Relaxed point defects in Mg3N2 (Ia-3)

Each is one defect in a periodic cell, named by the atoms that it adds and removes. Nearby atoms may have rearranged, and its site needn't be the most stable one. Unless it was free, the lattice is the bulk crystal's, which may come from another functional.

Ir in place of one Mg atom (IrMg47N32, charge +1, atomic moments summing to 1.6 μB), relaxed in r2SCAN:
80
Lattice="0 0 -9.9319 0 9.9319 0 9.9319 0 0" pbc="T T T"
N 2.496 7.745 -9.93
N 4.98 9.927 -9.929
Mg 3.593 1.311 -8.972
Mg 6.343 3.651 -8.961
Mg 1.387 6.273 -8.95
Mg 8.561 8.617 -8.961
Mg 6.292 0.968 -8.556
Mg 8.967 1.382 -8.621
Mg 0.976 3.58 -8.619
Mg 8.619 5.94 -8.561
Mg 5.941 6.345 -8.621
Mg 4.008 8.55 -8.613
Mg 1.325 8.949 -8.561
Mg 3.652 3.991 -8.548
N 4.963 2.473 -7.753
N 0.006 7.454 -7.757
N 2.794 0.002 -7.455
N 7.137 4.973 -7.459
N 7.771 0.007 -7.438
N 2.172 4.953 -7.44
N 9.924 2.494 -7.157
N 4.97 7.45 -7.14
Mg 1.311 0.996 -6.431
Mg 8.598 4.011 -6.367
Mg 4.028 1.328 -6.3
Mg 5.928 3.593 -6.284
Mg 3.648 5.934 -6.344
Mg 0.975 6.354 -6.279
Mg 8.951 8.545 -6.297
Mg 6.283 8.966 -6.342
Mg 8.563 1.356 -5.932
Mg 1.314 3.659 -5.922
Mg 6.346 6.286 -5.942
Mg 3.585 8.603 -5.941
N 0.061 0.022 -4.975
N 2.444 2.14 -4.97
N 7.425 2.795 -4.978
N 4.953 4.961 -4.967
N 9.915 4.994 -4.979
N 2.479 7.153 -4.96
N 7.469 7.779 -4.969
N 4.95 9.927 -4.961
Mg 6.324 1.316 -4.003
Mg 3.586 3.664 -3.971
Mg 8.551 6.288 -3.998
Mg 1.408 8.638 -3.968
Ir 0.832 1.541 -3.737
Mg 8.954 3.592 -3.708
Mg 3.991 6.352 -3.654
Mg 5.94 8.555 -3.654
Mg 3.617 0.962 -3.572
Mg 6.273 3.991 -3.593
Mg 1.309 5.953 -3.59
Mg 8.625 8.953 -3.556
N 4.943 2.475 -2.797
N 0 7.461 -2.791
N 7.148 0.006 -2.491
N 2.782 4.964 -2.487
N 7.761 4.958 -2.493
N 2.216 9.873 -2.447
N 0.017 2.478 -2.175
N 4.979 7.444 -2.18
Mg 6.284 5.934 -1.385
Mg 3.69 8.933 -1.356
Mg 8.606 0.921 -1.344
Mg 5.933 1.375 -1.325
Mg 4.002 3.58 -1.309
Mg 1.348 4.027 -1.341
Mg 8.96 6.35 -1.321
Mg 0.973 8.526 -1.298
Mg 1.41 1.289 -1.002
Mg 8.527 3.677 -0.976
Mg 3.598 6.27 -0.972
Mg 6.362 8.613 -0.975
N 7.461 2.179 -0.018
N 2.482 2.783 -0.009
N 0.002 4.957 -0.012
N 4.97 4.958 -0.003
N 7.458 7.141 -0.006
N 0.012 9.93 -0.005

Ir in place of one Mg atom (IrMg47N32, charge +3), loosely relaxed in r2SCAN:
80
Lattice="0 0 -9.9319 0 9.9319 0 9.9319 0 0" pbc="T T T"
Mg 3.596 1.337 -8.972
Mg 6.335 3.666 -8.96
Mg 1.383 6.285 -8.972
Mg 8.549 8.62 -8.973
Mg 6.287 0.968 -8.559
Mg 8.968 1.397 -8.621
Mg 0.965 3.592 -8.616
Mg 3.649 4.011 -8.551
Mg 8.603 5.941 -8.563
Mg 5.935 6.359 -8.624
Mg 4.008 8.564 -8.62
Mg 1.314 8.963 -8.558
N 4.965 2.482 -7.758
N 0.007 7.461 -7.771
N 2.164 4.965 -7.45
N 7.13 4.976 -7.458
N 2.787 0.021 -7.444
N 7.781 0.007 -7.435
N 9.93 2.49 -7.127
N 4.957 7.465 -7.141
Mg 1.3 1.015 -6.487
Mg 8.596 4.027 -6.367
Mg 3.652 5.936 -6.357
Mg 6.266 8.969 -6.353
Mg 4.079 1.308 -6.326
Mg 5.928 3.6 -6.283
Mg 0.967 6.358 -6.29
Mg 8.89 8.483 -6.328
Mg 8.491 1.366 -5.974
Mg 1.329 3.709 -5.951
Mg 6.336 6.289 -5.949
Mg 3.571 8.602 -5.941
N 4.952 0.005 -4.964
N 7.444 2.805 -4.966
N 4.954 4.964 -4.969
N 9.923 4.97 -4.968
N 2.467 7.139 -4.973
N 7.46 7.78 -4.968
N 0.042 0.082 -4.867
N 2.403 2.158 -4.873
Mg 6.363 1.322 -3.997
Mg 8.547 6.276 -4.011
Mg 1.38 8.543 -3.984
Mg 3.614 3.701 -3.949
Ir 0.97 1.4 -3.722
Mg 8.927 3.618 -3.7
Mg 3.987 6.364 -3.665
Mg 5.921 8.558 -3.659
Mg 3.726 0.972 -3.572
Mg 6.273 4.002 -3.587
Mg 1.308 5.918 -3.589
Mg 8.566 8.904 -3.519
N 4.952 2.486 -2.802
N 9.928 7.457 -2.804
N 2.11 0.058 -2.556
N 7.129 0.01 -2.487
N 2.79 4.97 -2.486
N 7.767 4.956 -2.487
N 0.076 2.388 -2.302
N 4.944 7.473 -2.188
Mg 6.269 5.947 -1.385
Mg 3.676 8.955 -1.362
Mg 8.57 0.904 -1.338
Mg 5.927 1.395 -1.323
Mg 4.012 3.592 -1.302
Mg 1.368 4.059 -1.336
Mg 8.954 6.35 -1.329
Mg 0.9 8.517 -1.284
Mg 3.587 6.291 -0.978
Mg 6.341 8.617 -0.978
Mg 1.391 1.304 -0.911
Mg 8.467 3.718 -0.935
N 0.001 0.018 -0.011
N 4.957 0.018 -0.012
N 7.469 2.177 -0.015
N 2.466 2.797 -0.009
N 9.925 4.947 -0.025
N 4.96 4.975 -0.004
N 7.456 7.147 -0.019
N 2.468 7.8 -0.036

Ir in place of one Mg atom (IrMg47N32, charge -1), loosely relaxed in r2SCAN:
80
Lattice="0 0 -9.9319 0 9.9319 0 9.9319 0 0" pbc="T T T"
N 4.976 4.943 -9.929
N 0.008 4.964 -9.931
N 7.467 7.129 -9.924
N 2.531 7.693 -9.879
N 5.016 9.899 -9.908
Mg 3.592 1.287 -8.983
Mg 6.341 3.636 -8.96
Mg 8.578 8.611 -8.956
Mg 1.396 6.254 -8.932
Mg 8.974 1.367 -8.614
Mg 0.981 3.564 -8.614
Mg 8.628 5.935 -8.553
Mg 5.944 6.336 -8.617
Mg 4.02 8.536 -8.593
Mg 1.337 8.938 -8.554
Mg 6.3 0.96 -8.546
Mg 3.648 3.97 -8.541
N 4.965 2.466 -7.761
N 0.009 7.44 -7.762
N 7.128 4.971 -7.465
N 2.815 9.915 -7.471
N 7.772 0 -7.442
N 2.174 4.939 -7.428
N 9.911 2.501 -7.178
N 4.981 7.434 -7.132
Mg 1.336 0.975 -6.385
Mg 8.582 4.009 -6.367
Mg 4.009 1.334 -6.293
Mg 5.908 3.589 -6.287
Mg 3.642 5.924 -6.335
Mg 0.974 6.353 -6.274
Mg 8.98 8.566 -6.294
Mg 6.298 8.967 -6.335
Mg 1.261 3.605 -5.855
Mg 6.348 6.284 -5.935
Mg 3.591 8.602 -5.934
Mg 8.646 1.377 -5.848
N 0.094 9.892 -5.064
N 2.478 2.123 -5.031
N 7.372 2.807 -4.997
N 4.947 4.963 -4.965
N 9.883 5.048 -4.999
N 2.491 7.152 -4.956
N 7.463 7.779 -4.971
N 4.951 9.915 -4.965
Mg 6.29 1.317 -4.014
Mg 3.551 3.635 -3.987
Mg 8.548 6.317 -3.985
Mg 1.439 8.71 -3.949
Ir 0.69 1.65 -3.691
Mg 8.963 3.583 -3.722
Mg 3.522 0.948 -3.558
Mg 6.265 3.991 -3.596
Mg 1.303 5.983 -3.593
Mg 3.994 6.346 -3.644
Mg 5.959 8.552 -3.647
Mg 8.686 9.033 -3.586
N 4.934 2.47 -2.79
N 0.001 7.472 -2.776
N 7.141 0.003 -2.491
N 2.78 4.974 -2.482
N 7.753 4.969 -2.49
N 2.331 9.746 -2.37
N 5.022 7.405 -2.168
N 9.905 2.538 -2.072
Mg 8.642 0.933 -1.373
Mg 1.332 4.004 -1.356
Mg 6.294 5.921 -1.375
Mg 5.939 1.357 -1.325
Mg 3.997 3.569 -1.312
Mg 8.975 6.356 -1.312
Mg 1.044 8.51 -1.296
Mg 3.749 8.879 -1.325
Mg 1.447 1.258 -1.102
Mg 8.529 3.677 -0.969
Mg 3.605 6.245 -0.959
Mg 6.4 8.603 -0.973
N 7.452 2.173 -0.012
N 2.495 2.774 -0.015
N 0.025 9.909 -0.003

Ir in place of one Mg atom (IrMg47N32, charge -3), loosely relaxed in r2SCAN:
80
Lattice="0 0 -9.9319 0 9.9319 0 9.9319 0 0" pbc="T T T"
N 0.006 4.985 -9.901
N 4.974 4.968 -9.92
N 7.455 7.133 -9.923
N 2.518 7.721 -9.879
N 0.022 9.922 -9.916
N 4.994 9.905 -9.893
Mg 3.587 1.299 -8.98
Mg 6.349 3.645 -8.968
Mg 8.576 8.62 -8.983
Mg 1.381 6.284 -8.936
Mg 6.302 0.973 -8.56
Mg 8.975 1.362 -8.613
Mg 0.98 3.572 -8.616
Mg 5.944 6.345 -8.614
Mg 4.002 8.552 -8.59
Mg 3.656 3.981 -8.543
Mg 8.629 5.935 -8.55
Mg 1.314 8.983 -8.511
N 4.995 2.487 -7.804
N 9.927 7.421 -7.775
N 2.832 0 -7.452
N 2.187 4.981 -7.454
N 7.138 4.984 -7.462
N 7.737 9.902 -7.464
N 0 2.5 -7.158
N 4.971 7.438 -7.141
Mg 4.083 1.369 -6.322
Mg 5.889 3.611 -6.292
Mg 8.587 3.972 -6.345
Mg 3.649 5.938 -6.328
Mg 0.972 6.365 -6.265
Mg 8.921 8.495 -6.326
Mg 6.277 8.967 -6.33
Mg 1.404 1.005 -6.222
Mg 1.354 3.635 -5.897
Mg 6.345 6.286 -5.928
Mg 3.578 8.622 -5.927
Mg 8.679 1.321 -5.786
N 2.718 2.319 -5.168
N 0.118 9.668 -5.222
N 7.334 2.818 -5.03
N 4.984 5.018 -4.954
N 9.914 4.994 -4.985
N 2.506 7.128 -4.95
N 7.434 7.745 -4.956
N 4.95 9.908 -4.97
Mg 6.289 1.317 -3.995
Mg 3.633 3.685 -4.015
Mg 8.559 6.275 -3.967
Mg 1.413 8.652 -3.959
Mg 9.034 3.438 -3.696
Mg 3.432 1.038 -3.633
Ir 0.333 1.18 -3.616
Mg 6.312 4 -3.604
Mg 1.31 5.94 -3.582
Mg 4 6.361 -3.633
Mg 5.934 8.556 -3.633
Mg 8.672 9.045 -3.586
N 4.959 2.506 -2.771
N 0.017 7.414 -2.759
N 2.802 4.984 -2.471
N 7.745 4.972 -2.468
N 7.04 9.9 -2.457
N 2.325 9.789 -2.391
N 4.995 7.408 -2.15
N 0.028 2.627 -2.006
Mg 8.672 0.962 -1.496
Mg 6.286 5.926 -1.373
Mg 5.932 1.357 -1.316
Mg 4.004 3.591 -1.314
Mg 1.332 4.031 -1.345
Mg 8.976 6.337 -1.303
Mg 1.006 8.575 -1.311
Mg 3.729 8.916 -1.335
Mg 1.416 1.325 -1.13
Mg 8.562 3.654 -0.969
Mg 3.598 6.269 -0.952
Mg 6.366 8.607 -0.96
N 7.441 2.179 -0.002
N 2.518 2.795 -0.003

Ir in place of one Mg atom (IrMg47N32, charge -2, atomic moments summing to 0.9 μB), relaxed in r2SCAN:
80
Lattice="0 0 -9.9319 0 9.9319 0 9.9319 0 0" pbc="T T T"
N 0.004 4.975 -9.914
N 4.973 4.963 -9.927
N 7.461 7.134 -9.925
N 2.516 7.721 -9.883
N 0.021 9.919 -9.92
N 4.993 9.906 -9.892
Mg 3.586 1.301 -8.979
Mg 6.35 3.645 -8.974
Mg 8.573 8.62 -8.967
Mg 1.385 6.28 -8.938
Mg 6.302 0.973 -8.557
Mg 8.982 1.369 -8.612
Mg 0.982 3.577 -8.615
Mg 8.627 5.939 -8.553
Mg 5.943 6.345 -8.617
Mg 4.002 8.552 -8.589
Mg 3.656 3.983 -8.549
Mg 1.321 8.974 -8.524
N 4.992 2.487 -7.806
N 9.93 7.436 -7.762
N 2.815 0.001 -7.45
N 2.186 4.979 -7.454
N 7.137 4.986 -7.467
N 7.755 9.924 -7.444
N 0.001 2.505 -7.155
N 4.977 7.447 -7.139
Mg 8.59 3.993 -6.36
Mg 1.395 1.033 -6.268
Mg 4.077 1.374 -6.318
Mg 5.892 3.617 -6.298
Mg 3.652 5.946 -6.335
Mg 0.976 6.362 -6.271
Mg 8.941 8.522 -6.302
Mg 6.282 8.974 -6.328
Mg 1.362 3.648 -5.899
Mg 6.349 6.295 -5.931
Mg 3.582 8.628 -5.926
Mg 8.633 1.353 -5.838
N 2.687 2.292 -5.148
N 0.102 9.757 -5.139
N 7.341 2.828 -5.029
N 4.978 5.019 -4.959
N 9.914 5.002 -4.988
N 2.494 7.142 -4.955
N 7.449 7.764 -4.952
N 4.956 9.916 -4.97
Mg 6.294 1.323 -3.995
Mg 3.623 3.679 -4.02
Mg 8.558 6.285 -3.977
Mg 1.418 8.651 -3.939
Mg 8.995 3.514 -3.716
Mg 3.47 1.026 -3.627
Ir 0.261 1.236 -3.609
Mg 6.293 4.004 -3.607
Mg 1.31 5.946 -3.586
Mg 3.994 6.36 -3.638
Mg 5.924 8.559 -3.634
Mg 8.642 9.009 -3.542
N 4.957 2.502 -2.776
N 0.012 7.43 -2.761
N 2.791 4.979 -2.478
N 7.754 4.964 -2.481
N 7.046 9.899 -2.452
N 2.325 9.791 -2.399
N 4.994 7.406 -2.154
N 0.016 2.588 -2.065
Mg 8.635 0.927 -1.427
Mg 1.327 4.023 -1.355
Mg 6.288 5.922 -1.378
Mg 5.92 1.356 -1.316
Mg 3.998 3.588 -1.32
Mg 8.973 6.34 -1.306
Mg 1.019 8.553 -1.301
Mg 3.731 8.913 -1.337
Mg 1.417 1.294 -1.108
Mg 8.557 3.656 -0.975
Mg 3.598 6.266 -0.957
Mg 6.361 8.601 -0.957
N 7.454 2.173 -0.011
N 2.497 2.788 -0.014

Ir in place of one Mg atom (IrMg47N32, atomic moments summing to 0.8 μB), relaxed in r2SCAN:
80
Lattice="0 0 -9.9319 0 9.9319 0 9.9319 0 0" pbc="T T T"
N 7.466 7.135 -9.929
N 2.525 7.702 -9.876
N 5.009 9.908 -9.905
Mg 3.587 1.298 -8.987
Mg 6.343 3.647 -8.966
Mg 8.572 8.617 -8.959
Mg 1.393 6.257 -8.935
Mg 8.97 1.377 -8.631
Mg 0.977 3.57 -8.629
Mg 8.62 5.941 -8.56
Mg 5.938 6.344 -8.62
Mg 4.016 8.542 -8.59
Mg 1.334 8.941 -8.564
Mg 6.295 0.967 -8.548
Mg 3.646 3.98 -8.548
N 4.956 2.471 -7.758
N 0.005 7.457 -7.755
N 2.794 0.001 -7.455
N 7.124 4.98 -7.467
N 7.775 0.012 -7.435
N 2.168 4.943 -7.431
N 9.909 2.505 -7.189
N 4.975 7.448 -7.128
Mg 1.304 1.005 -6.448
Mg 8.579 4.024 -6.378
Mg 4.013 1.337 -6.29
Mg 5.909 3.6 -6.291
Mg 3.639 5.934 -6.339
Mg 0.969 6.366 -6.275
Mg 8.959 8.568 -6.291
Mg 6.287 8.975 -6.336
Mg 8.589 1.39 -5.901
Mg 1.262 3.646 -5.892
Mg 6.342 6.292 -5.938
Mg 3.584 8.609 -5.929
N 0.059 0.033 -4.981
N 2.435 2.146 -4.98
N 7.379 2.812 -4.999
N 4.943 4.968 -4.967
N 9.885 5.044 -5.004
N 2.477 7.163 -4.959
N 7.465 7.789 -4.966
N 4.942 9.928 -4.962
Mg 6.297 1.325 -4.013
Mg 3.574 3.659 -3.98
Mg 8.544 6.3 -3.993
Mg 1.438 8.694 -3.926
Ir 0.743 1.645 -3.823
Mg 8.962 3.583 -3.745
Mg 6.269 3.996 -3.599
Mg 1.299 5.979 -3.598
Mg 3.986 6.358 -3.646
Mg 5.938 8.56 -3.647
Mg 8.637 8.966 -3.555
Mg 3.557 0.937 -3.537
N 4.934 2.474 -2.795
N 9.93 7.47 -2.78
N 7.147 0.011 -2.493
N 2.773 4.97 -2.491
N 7.758 4.965 -2.499
N 2.32 9.757 -2.373
N 9.93 2.496 -2.169
N 5.012 7.414 -2.17
Mg 8.627 0.931 -1.358
Mg 1.334 4.014 -1.356
Mg 6.292 5.924 -1.38
Mg 5.934 1.365 -1.325
Mg 3.997 3.573 -1.312
Mg 8.968 6.355 -1.318
Mg 1.039 8.505 -1.291
Mg 3.739 8.884 -1.319
Mg 1.444 1.255 -1.109
Mg 8.527 3.675 -0.996
Mg 3.601 6.249 -0.959
Mg 6.39 8.606 -0.971
N 7.459 2.179 -0.022
N 2.483 2.774 -0.026
N 4.972 4.947 -0.001
N 0.002 4.958 -0.012
N 0.021 9.919 -0.014

Ir in place of one Mg atom (IrMg47N32, charge +2, atomic moments summing to 0.8 μB), relaxed in r2SCAN:
80
Lattice="0 0 -9.9319 0 9.9319 0 9.9319 0 0" pbc="T T T"
N 4.979 -0.001 -9.923
N 2.495 7.75 -9.925
Mg 3.597 1.319 -8.975
Mg 6.346 3.657 -8.958
Mg 1.388 6.27 -8.952
Mg 8.562 8.617 -8.966
Mg 6.294 0.966 -8.557
Mg 8.967 1.385 -8.634
Mg 0.975 3.582 -8.629
Mg 8.615 5.939 -8.565
Mg 5.939 6.35 -8.62
Mg 4.012 8.551 -8.606
Mg 1.327 8.943 -8.563
Mg 3.653 3.997 -8.548
N 4.966 2.473 -7.751
N 0.006 7.461 -7.752
N 7.135 4.979 -7.458
N 2.787 0.017 -7.438
N 7.776 0.005 -7.431
N 2.169 4.955 -7.441
N 9.919 2.498 -7.16
N 4.966 7.458 -7.132
Mg 1.291 1.027 -6.518
Mg 8.593 4.026 -6.367
Mg 4.062 1.317 -6.304
Mg 5.928 3.602 -6.285
Mg 3.648 5.937 -6.345
Mg 0.974 6.365 -6.277
Mg 8.909 8.514 -6.304
Mg 6.271 8.969 -6.338
Mg 8.518 1.369 -5.961
Mg 1.308 3.695 -5.938
Mg 6.34 6.289 -5.94
Mg 3.578 8.604 -5.93
N 4.944 0.003 -4.954
N 7.425 2.799 -4.981
N 4.953 4.965 -4.965
N 9.916 4.991 -4.98
N 2.471 7.156 -4.958
N 7.465 7.78 -4.957
N 0.034 0.074 -4.891
N 2.412 2.173 -4.898
Mg 6.337 1.319 -3.997
Mg 3.616 3.688 -3.951
Mg 8.551 6.269 -4.001
Mg 1.412 8.61 -3.938
Ir 0.874 1.513 -3.85
Mg 8.963 3.576 -3.724
Mg 3.988 6.36 -3.651
Mg 6.285 3.992 -3.594
Mg 1.307 5.941 -3.589
Mg 5.925 8.559 -3.648
Mg 3.654 0.955 -3.542
Mg 8.593 8.905 -3.515
N 4.951 2.477 -2.796
N 0.003 7.455 -2.788
N 7.144 0.004 -2.486
N 7.771 4.949 -2.495
N 2.785 4.964 -2.487
N 2.214 9.876 -2.444
N 0.071 2.398 -2.278
N 4.973 7.448 -2.176
Mg 6.284 5.932 -1.385
Mg 8.604 0.907 -1.346
Mg 5.937 1.376 -1.322
Mg 4.011 3.581 -1.301
Mg 1.362 4.029 -1.345
Mg 8.962 6.344 -1.323
Mg 0.965 8.517 -1.284
Mg 3.694 8.928 -1.341
Mg 1.418 1.279 -1
Mg 8.504 3.69 -0.977
Mg 3.6 6.27 -0.969
Mg 6.358 8.61 -0.969
N 0.014 0.002 -0.005
N 7.473 2.179 -0.024
N 2.477 2.781 -0.013
N 0.001 4.942 -0.024
N 4.971 4.959 -0.001
N 7.463 7.139 -0.009

Ir in place of one Mg atom (IrMg47N32, charge +3), loosely relaxed in HSE06:
80
Lattice="0 0 -9.9319 0 9.9319 0 9.9319 0 0" pbc="T T T"
Mg 3.595 1.336 -8.971
Mg 6.333 3.665 -8.956
Mg 1.382 6.284 -8.972
Mg 8.549 8.62 -8.974
Mg 6.287 0.969 -8.561
Mg 8.964 1.395 -8.624
Mg 0.966 3.593 -8.618
Mg 3.65 4.012 -8.551
Mg 8.605 5.942 -8.566
Mg 5.934 6.359 -8.624
Mg 4.005 8.564 -8.621
Mg 1.317 8.96 -8.56
N 4.963 2.481 -7.755
N 0.006 7.461 -7.767
N 7.132 4.979 -7.458
N 2.785 0.023 -7.442
N 7.78 0.006 -7.433
N 2.164 4.962 -7.45
N 9.93 2.489 -7.133
N 4.957 7.465 -7.142
Mg 1.297 1.016 -6.488
Mg 8.596 4.026 -6.368
Mg 3.65 5.937 -6.356
Mg 6.265 8.969 -6.35
Mg 4.08 1.307 -6.324
Mg 5.927 3.602 -6.283
Mg 0.97 6.359 -6.291
Mg 8.888 8.483 -6.326
Mg 8.495 1.366 -5.977
Mg 1.327 3.709 -5.952
Mg 6.335 6.29 -5.945
Mg 3.573 8.602 -5.94
N 4.954 0.008 -4.962
N 7.445 2.802 -4.971
N 4.95 4.964 -4.968
N 9.921 4.973 -4.972
N 2.467 7.142 -4.972
N 7.461 7.784 -4.963
N 2.389 2.156 -4.856
N 0.051 0.097 -4.845
Mg 6.368 1.323 -3.996
Mg 8.547 6.277 -4.013
Mg 1.377 8.538 -3.983
Mg 3.614 3.698 -3.945
Ir 0.978 1.395 -3.72
Mg 8.924 3.623 -3.708
Mg 3.984 6.364 -3.664
Mg 5.919 8.559 -3.659
Mg 3.733 0.973 -3.57
Mg 6.272 4.001 -3.592
Mg 1.308 5.915 -3.591
Mg 8.571 8.905 -3.514
N 4.957 2.486 -2.798
N 9.928 7.454 -2.801
N 2.1 0.071 -2.57
N 7.132 0.007 -2.485
N 2.788 4.969 -2.485
N 7.768 4.952 -2.49
N 0.09 2.379 -2.331
N 4.945 7.472 -2.19
Mg 6.27 5.944 -1.388
Mg 3.671 8.954 -1.364
Mg 8.573 0.905 -1.338
Mg 5.927 1.392 -1.323
Mg 4.013 3.592 -1.301
Mg 1.371 4.057 -1.334
Mg 8.953 6.347 -1.329
Mg 0.902 8.52 -1.286
Mg 3.588 6.291 -0.979
Mg 6.338 8.618 -0.975
Mg 1.391 1.303 -0.905
Mg 8.466 3.718 -0.935
N 0.002 0.018 -0.009
N 4.953 0.02 -0.014
N 7.469 2.18 -0.018
N 2.468 2.794 -0.007
N 9.925 4.943 -0.029
N 4.961 4.975 -0.004
N 7.456 7.148 -0.021
N 2.466 7.798 -0.039

Ir in place of one Mg atom (IrMg47N32, charge +2, atomic moments summing to 0.8 μB), relaxed in HSE06:
80
Lattice="0 0 -9.9319 0 9.9319 0 9.9319 0 0" pbc="T T T"
N 2.495 7.752 -9.925
N 4.978 9.931 -9.923
Mg 3.598 1.319 -8.976
Mg 6.347 3.657 -8.962
Mg 1.391 6.268 -8.955
Mg 8.562 8.615 -8.967
Mg 6.295 0.964 -8.556
Mg 8.967 1.386 -8.636
Mg 0.974 3.581 -8.63
Mg 8.613 5.935 -8.565
Mg 5.939 6.35 -8.619
Mg 4.013 8.551 -8.605
Mg 1.328 8.942 -8.564
Mg 3.654 3.999 -8.548
N 4.965 2.474 -7.752
N 0.007 7.458 -7.754
N 7.134 4.978 -7.457
N 2.786 0.019 -7.438
N 7.78 0.006 -7.431
N 2.169 4.952 -7.442
N 9.92 2.497 -7.161
N 4.966 7.459 -7.131
Mg 1.289 1.026 -6.521
Mg 8.593 4.027 -6.368
Mg 4.066 1.316 -6.305
Mg 5.927 3.602 -6.284
Mg 3.648 5.936 -6.346
Mg 0.972 6.364 -6.279
Mg 8.906 8.509 -6.306
Mg 6.271 8.97 -6.34
Mg 8.514 1.371 -5.963
Mg 1.309 3.698 -5.94
Mg 6.34 6.29 -5.939
Mg 3.577 8.604 -5.929
N 4.946 0.004 -4.954
N 7.428 2.802 -4.979
N 4.951 4.964 -4.965
N 9.915 4.992 -4.981
N 2.469 7.155 -4.961
N 7.464 7.783 -4.956
N 0.035 0.088 -4.874
N 2.398 2.172 -4.883
Mg 6.342 1.32 -3.998
Mg 8.55 6.272 -4.003
Mg 3.616 3.689 -3.947
Mg 1.412 8.605 -3.939
Ir 0.881 1.503 -3.844
Mg 8.957 3.587 -3.722
Mg 3.988 6.362 -3.652
Mg 6.282 3.995 -3.593
Mg 1.308 5.939 -3.589
Mg 5.923 8.559 -3.648
Mg 3.663 0.953 -3.54
Mg 8.589 8.904 -3.51
N 4.953 2.477 -2.795
N 0.002 7.455 -2.788
N 7.141 0.002 -2.484
N 7.773 4.95 -2.494
N 2.787 4.967 -2.485
N 2.21 9.883 -2.454
N 0.079 2.393 -2.298
N 4.973 7.447 -2.175
Mg 6.284 5.931 -1.385
Mg 8.603 0.903 -1.346
Mg 5.936 1.375 -1.321
Mg 4.013 3.581 -1.301
Mg 1.366 4.031 -1.346
Mg 8.963 6.344 -1.323
Mg 0.966 8.517 -1.286
Mg 3.692 8.929 -1.343
Mg 1.42 1.278 -0.994
Mg 8.5 3.691 -0.973
Mg 3.599 6.271 -0.966
Mg 6.358 8.608 -0.966
N 0.015 0.002 -0.005
N 7.474 2.177 -0.025
N 2.478 2.781 -0.013
N 0.002 4.938 -0.027
N 4.971 4.959 -0.001
N 7.464 7.138 -0.009

Ir in place of one Mg atom (IrMg47N32, charge +1, atomic moments summing to 1.6 μB), relaxed in HSE06:
80
Lattice="0 0 -9.9319 0 9.9319 0 9.9319 0 0" pbc="T T T"
N 2.495 7.747 -9.931
N 4.979 9.927 -9.93
Mg 3.594 1.312 -8.973
Mg 6.345 3.653 -8.964
Mg 1.39 6.272 -8.954
Mg 8.561 8.615 -8.959
Mg 6.291 0.966 -8.553
Mg 8.967 1.382 -8.623
Mg 0.974 3.58 -8.621
Mg 8.617 5.937 -8.56
Mg 5.94 6.346 -8.62
Mg 4.009 8.549 -8.612
Mg 1.326 8.949 -8.562
Mg 3.653 3.993 -8.549
N 4.963 2.475 -7.753
N 0.008 7.452 -7.758
N 2.794 0.003 -7.455
N 7.136 4.972 -7.457
N 7.775 0.009 -7.436
N 2.172 4.95 -7.44
N 9.925 2.493 -7.158
N 4.97 7.451 -7.138
Mg 1.309 0.995 -6.44
Mg 8.599 4.013 -6.366
Mg 4.027 1.33 -6.298
Mg 5.929 3.592 -6.284
Mg 3.648 5.933 -6.346
Mg 0.973 6.353 -6.28
Mg 8.955 8.545 -6.296
Mg 6.285 8.969 -6.344
Mg 8.558 1.357 -5.935
Mg 1.318 3.661 -5.925
Mg 6.346 6.287 -5.94
Mg 3.584 8.605 -5.939
N 0.067 0.039 -4.961
N 2.429 2.131 -4.957
N 7.429 2.797 -4.976
N 4.95 4.959 -4.968
N 9.915 4.992 -4.979
N 2.477 7.152 -4.963
N 7.469 7.783 -4.966
N 4.951 9.928 -4.961
Mg 6.33 1.317 -4.004
Mg 3.584 3.662 -3.971
Mg 8.551 6.289 -4.001
Mg 1.409 8.634 -3.969
Ir 0.841 1.531 -3.737
Mg 8.952 3.598 -3.705
Mg 3.99 6.352 -3.655
Mg 5.937 8.555 -3.653
Mg 3.626 0.956 -3.57
Mg 6.272 3.993 -3.592
Mg 1.309 5.951 -3.59
Mg 8.623 8.953 -3.552
N 4.945 2.474 -2.798
N 0 7.461 -2.792
N 7.146 0.004 -2.489
N 2.783 4.966 -2.487
N 7.763 4.959 -2.494
N 2.208 9.883 -2.455
N 0.021 2.471 -2.187
N 4.977 7.443 -2.18
Mg 6.284 5.932 -1.385
Mg 3.686 8.936 -1.359
Mg 8.604 0.917 -1.344
Mg 5.932 1.375 -1.325
Mg 4.003 3.58 -1.31
Mg 1.35 4.028 -1.344
Mg 8.962 6.35 -1.321
Mg 0.972 8.528 -1.3
Mg 1.409 1.289 -0.995
Mg 8.524 3.677 -0.972
Mg 3.596 6.272 -0.97
Mg 6.36 8.611 -0.972
N 7.46 2.176 -0.018
N 2.482 2.783 -0.009
N 0.002 4.956 -0.014
N 4.969 4.959 -0.004
N 7.458 7.14 -0.006
N 0.011 9.93 -0.004
